Relaxed point defects in C3Al8N4 (Cm)

Each is one defect in a periodic cell, named by the atoms that it adds and removes. Nearby atoms may have rearranged, and its site needn't be the most stable one. Unless it was free, the lattice is the bulk crystal's, which may come from another functional.

One N vacancy (Al72C27N35, net moment 0.5 μB), relaxed in r2SCAN:
134
Lattice="-8.3664 -4.8306 0 -8.3664 4.8306 0 1.8576 0 -18.2028" pbc="T T T"
C -9.289 -3.206 -18.19
C -3.71 -3.209 -18.191
C -6.501 -1.622 -18.19
C -9.311 0 -18.168
C -3.734 0 -18.17
C 1.845 0 -18.163
C -6.501 1.622 -18.19
C -9.289 3.206 -18.19
C -3.71 3.209 -18.191
Al -5.557 -3.185 -17.2
Al -8.353 -1.634 -17.19
Al -2.776 -1.633 -17.183
Al -11.182 0 -17.191
Al -5.602 0 -17.184
Al -0.042 0 -17.201
Al -8.353 1.634 -17.19
Al -2.776 1.633 -17.183
Al -5.557 3.185 -17.2
C -5.576 -3.217 -15.266
C -8.367 -1.61 -15.262
C -2.791 -1.609 -15.254
C -11.16 0 -15.263
C -5.581 0 -15.255
C -0.011 0 -15.267
C -8.367 1.61 -15.262
C -2.791 1.609 -15.254
C -5.576 3.217 -15.266
Al -14.878 0 -15.199
Al -9.299 0 -15.126
Al -3.721 0 -15.099
Al -9.3 -3.217 -14.857
Al -12.083 -1.611 -14.856
Al -6.51 -1.608 -14.856
Al -12.083 1.611 -14.856
Al -6.51 1.608 -14.856
Al -9.3 3.217 -14.857
Al -5.628 -3.307 -13.062
Al 0.096 0 -13.065
Al -5.628 3.307 -13.062
Al -8.39 -1.571 -13.034
Al -2.811 -1.574 -13.027
Al -11.113 0 -13.033
Al -5.539 0 -13.027
Al -8.39 1.571 -13.034
Al -2.811 1.574 -13.027
C -9.277 -3.232 -12.733
C -12.106 -1.6 -12.732
C -6.508 -1.634 -12.732
C -12.106 1.6 -12.732
C -6.508 1.634 -12.732
C -9.277 3.232 -12.733
N -9.298 0 -12.621
N -3.72 0 -12.631
Al -9.294 -3.217 -10.74
Al -12.084 -1.606 -10.74
Al -6.513 -1.611 -10.74
Al -9.297 0 -10.666
Al -3.72 0 -10.673
Al -12.084 1.606 -10.74
Al -6.513 1.611 -10.74
Al -9.294 3.217 -10.74
Al -14.874 0 -10.412
N -5.578 -3.219 -10.156
N -8.371 -1.604 -10.173
N -2.793 -1.604 -10.182
N -11.149 0 -10.172
N -5.572 0 -10.182
N -0.002 0 -10.156
N -8.371 1.604 -10.173
N -2.793 1.604 -10.182
N -5.578 3.219 -10.156
Al -8.37 -1.605 -8.264
Al -2.791 -1.607 -8.27
Al -11.15 0 -8.263
Al -5.575 0 -8.269
Al -8.37 1.605 -8.264
Al -2.791 1.607 -8.27
Al -5.566 -3.199 -8.232
Al -0.025 0 -8.232
Al -5.566 3.199 -8.232
N -9.302 -3.216 -7.752
N -12.079 -1.612 -7.752
N -6.509 -1.604 -7.752
N -14.874 0 -7.757
N -12.079 1.612 -7.752
N -6.509 1.604 -7.752
N -9.302 3.216 -7.752
N -9.296 0 -7.718
N -3.719 0 -7.724
Al -9.3 -3.215 -5.852
Al -12.08 -1.611 -5.851
Al -6.51 -1.605 -5.852
Al -12.08 1.611 -5.851
Al -6.51 1.605 -5.852
Al -9.3 3.215 -5.852
Al -14.874 0 -5.785
Al -9.296 0 -5.779
Al -3.719 0 -5.782
N -5.564 -3.195 -5.33
N -8.352 -1.637 -5.317
N -2.774 -1.636 -5.316
N -11.186 0 -5.319
N -5.608 0 -5.318
N -0.03 0 -5.333
N -8.352 1.637 -5.317
N -2.774 1.636 -5.316
N -5.564 3.195 -5.33
Al -5.575 -3.215 -3.408
Al -8.364 -1.616 -3.402
Al -2.787 -1.615 -3.402
Al -11.162 0 -3.406
Al -5.584 0 -3.406
Al -0.008 0 -3.412
Al -8.364 1.616 -3.402
Al -2.787 1.615 -3.402
Al -5.575 3.215 -3.408
C -14.876 0 -2.86
C -9.297 0 -2.853
C -3.721 0 -2.851
N -9.295 -3.223 -2.821
N -12.086 -1.609 -2.822
N -6.506 -1.61 -2.821
N -12.086 1.609 -2.822
N -6.506 1.61 -2.821
N -9.295 3.223 -2.821
Al -9.293 -3.223 -0.971
Al -12.079 -1.602 -0.97
Al -6.501 -1.602 -0.971
Al -14.875 0 -0.978
Al -9.305 0 -0.973
Al -3.728 0 -0.973
Al -12.079 1.602 -0.97
Al -6.501 1.602 -0.971
Al -9.293 3.223 -0.971
